Relaxed structures: Fm-3m Ar(100) on I4/mmm Ca4Sb2O(001)

8 cells of Ar(100) on 5 of Ca4Sb2O(001), with [010] along [2-10]; the film is strained by +1.1% and +1.1% in the plane and −1.6% along its normal. The learned potential PET-MAD placed the film on the substrate, for up to three pairs of terminations. DFT then relaxed up to 6 Å on each side of the interface, with the rest of the substrate held and the rest of the film rigid, and the same atoms of each slab alone.

The interface (Ar56Ca60O15Sb30), relaxed in r2SCAN+rVV10:
161
Lattice="4.679 9.358 0 -9.358 4.679 0 0 0 56" pbc="T T F"
Ca 0 0 7.407
Ca -4.679 4.679 7.407
Ca 0 4.679 7.407
Ca -4.679 9.357 7.407
Ca 0 9.357 7.407
Sb -2.343 2.341 7.643
Sb -7.022 7.02 7.643
Sb -2.343 7.02 7.643
Sb 2.336 7.02 7.643
Sb -2.343 11.699 7.643
Ca -4.678 2.338 9.934
Ca 0.001 2.338 9.934
Ca -7.02 4.676 9.933
O -4.679 4.677 9.876
Ca -2.341 4.676 9.933
O 0 4.677 9.876
Ca 2.338 4.676 9.933
Ca -4.678 7.017 9.934
Ca 0.001 7.017 9.934
O -4.679 9.356 9.876
Ca -2.341 9.355 9.933
O 0 9.356 9.876
Ca 2.338 9.355 9.933
O 4.679 9.356 9.876
Ca -4.678 11.696 9.934
Sb -2.34 2.34 12.2
Sb -7.018 7.019 12.2
Sb -2.339 7.019 12.2
Sb 2.34 7.019 12.2
Sb -2.34 11.697 12.2
Ca 0 0 12.623
Ca -4.679 4.679 12.623
Ca 0 4.679 12.623
Ca -4.679 9.358 12.623
Ca 0 9.358 12.623
Ca -2.34 2.34 15.377
Ca -7.018 7.019 15.377
Ca -2.339 7.019 15.377
Ca 2.34 7.019 15.377
Ca -2.34 11.697 15.377
Sb 0 0 15.799
Sb -4.679 4.679 15.799
Sb 0 4.679 15.799
Sb -4.679 9.358 15.799
Sb 0 9.358 15.799
Ca -4.679 2.339 18.063
O -2.34 2.34 18.063
Ca 0 2.34 18.063
Ca -7.018 4.679 18.063
Ca -2.34 4.679 18.063
Ca 2.339 4.679 18.063
O -7.018 7.019 18.063
Ca -4.679 7.019 18.063
O -2.339 7.019 18.063
Ca 0 7.018 18.063
O 2.34 7.019 18.063
Ca -2.34 9.358 18.063
Ca 2.339 9.358 18.063
Ca -4.679 11.697 18.063
O -2.34 11.697 18.063
Sb 0 0 20.327
Sb -4.679 4.679 20.327
Sb 0 4.679 20.327
Sb -4.679 9.358 20.327
Sb 0 9.358 20.327
Ca -2.34 2.34 20.749
Ca -7.018 7.019 20.749
Ca -2.339 7.019 20.749
Ca 2.34 7.019 20.749
Ca -2.34 11.697 20.749
Ca 0 0 23.503
Ca -4.679 4.679 23.503
Ca 0 4.679 23.503
Ca -4.679 9.358 23.503
Ca 0 9.358 23.503
Sb -2.34 2.34 23.925
Sb -7.018 7.019 23.925
Sb -2.339 7.019 23.925
Sb 2.34 7.019 23.925
Sb -2.34 11.697 23.925
Ca -4.678 2.341 26.21
Ca 0.002 2.34 26.211
Ca -7.018 4.68 26.211
Ca -2.339 4.679 26.209
Ca 2.34 4.679 26.21
Ca -4.678 7.019 26.211
Ca 0.001 7.018 26.208
Ca -2.34 9.358 26.209
Ca 2.341 9.358 26.209
Ca -4.678 11.697 26.209
O 0.001 0 26.267
O -4.678 4.679 26.268
O 0 4.679 26.266
O -4.678 9.358 26.266
O 0.001 9.358 26.272
Sb -2.338 2.339 28.5
Sb -7.017 7.021 28.501
Sb -2.338 7.019 28.497
Sb 2.339 7.018 28.496
Sb -2.339 11.698 28.5
Ca 0 -0.001 28.747
Ca -4.677 4.679 28.749
Ca 0 4.68 28.746
Ca -4.677 9.359 28.747
Ca 0.001 9.358 28.738
Ar 0.034 4.528 31.88
Ar -9.104 4.753 31.883
Ar -4.699 4.981 31.897
Ar -4.875 9.404 31.88
Ar -1.732 7.537 32.709
Ar 1.833 7.799 32.668
Ar -2.856 2.071 32.776
Ar -1.85 11.159 32.772
Ar -6.969 7.116 33.911
Ar -4.664 11.982 34.994
Ar -2.221 4.898 35.152
Ar 1.349 5.722 35.406
Ar -3.714 8.464 35.397
Ar 0.116 9.54 35.442
Ar -0.813 1.436 35.493
Ar -5.74 3.921 35.454
Ar -3.379 2.572 38.014
Ar 0.131 3.742 38.014
Ar -8.058 4.912 38.014
Ar -4.548 6.082 38.014
Ar -1.039 7.251 38.014
Ar 2.47 8.421 38.014
Ar -5.718 9.591 38.014
Ar -2.209 10.761 38.014
Ar -1.039 1.403 40.56
Ar -5.718 3.742 40.56
Ar -2.209 4.912 40.56
Ar 1.3 6.082 40.56
Ar -6.888 7.251 40.56
Ar -3.379 8.421 40.56
Ar 0.131 9.591 40.56
Ar -4.548 11.93 40.56
Ar -3.379 2.572 43.106
Ar 0.131 3.742 43.106
Ar -8.058 4.912 43.106
Ar -4.548 6.082 43.106
Ar -1.039 7.251 43.106
Ar 2.47 8.421 43.106
Ar -5.718 9.591 43.106
Ar -2.209 10.761 43.106
Ar -1.059 1.387 45.782
Ar -5.738 3.726 45.782
Ar -2.229 4.896 45.782
Ar 1.28 6.066 45.782
Ar -6.908 7.236 45.782
Ar -3.398 8.405 45.782
Ar 0.111 9.575 45.782
Ar -4.568 11.915 45.782
Ar -3.418 2.55 48.485
Ar 0.091 3.72 48.485
Ar -8.097 4.89 48.485
Ar -4.588 6.06 48.485
Ar -1.078 7.229 48.485
Ar 2.431 8.399 48.485
Ar -5.757 9.569 48.485
Ar -2.248 10.739 48.485

The strained slab of Fm-3m Ar(100) alone (Ar56), relaxed in r2SCAN+rVV10:
56
Lattice="4.679 9.358 0 -9.358 4.679 0 0 0 30.24" pbc="T T F"
Ar -3.375 2.607 7.194
Ar 0.134 3.777 7.194
Ar -8.054 4.947 7.194
Ar -4.545 6.116 7.194
Ar -1.036 7.286 7.194
Ar 2.473 8.456 7.194
Ar -5.715 9.626 7.194
Ar -2.206 10.795 7.194
Ar -1.016 1.444 9.898
Ar -5.695 3.783 9.898
Ar -2.186 4.953 9.898
Ar 1.323 6.123 9.898
Ar -6.865 7.293 9.898
Ar -3.356 8.462 9.898
Ar 0.154 9.632 9.898
Ar -4.525 11.972 9.898
Ar -3.335 2.629 12.575
Ar 0.174 3.798 12.575
Ar -8.014 4.968 12.575
Ar -4.505 6.138 12.575
Ar -0.996 7.308 12.575
Ar 2.513 8.477 12.575
Ar -5.675 9.647 12.575
Ar -2.166 10.817 12.575
Ar -0.996 1.459 15.121
Ar -5.675 3.798 15.121
Ar -2.166 4.968 15.121
Ar 1.344 6.138 15.121
Ar -6.844 7.308 15.121
Ar -3.335 8.477 15.121
Ar 0.174 9.647 15.121
Ar -4.505 11.987 15.121
Ar -3.335 2.629 17.667
Ar 0.174 3.798 17.667
Ar -8.014 4.968 17.667
Ar -4.505 6.138 17.667
Ar -0.996 7.308 17.667
Ar 2.513 8.477 17.667
Ar -5.675 9.647 17.667
Ar -2.166 10.817 17.667
Ar -1.016 1.443 20.343
Ar -5.695 3.783 20.343
Ar -2.185 4.952 20.343
Ar 1.324 6.122 20.343
Ar -6.864 7.292 20.343
Ar -3.355 8.462 20.343
Ar 0.154 9.631 20.343
Ar -4.525 11.971 20.343
Ar -3.375 2.607 23.046
Ar 0.135 3.776 23.046
Ar -8.054 4.946 23.046
Ar -4.544 6.116 23.046
Ar -1.035 7.286 23.046
Ar 2.474 8.456 23.046
Ar -5.714 9.625 23.046
Ar -2.205 10.795 23.046
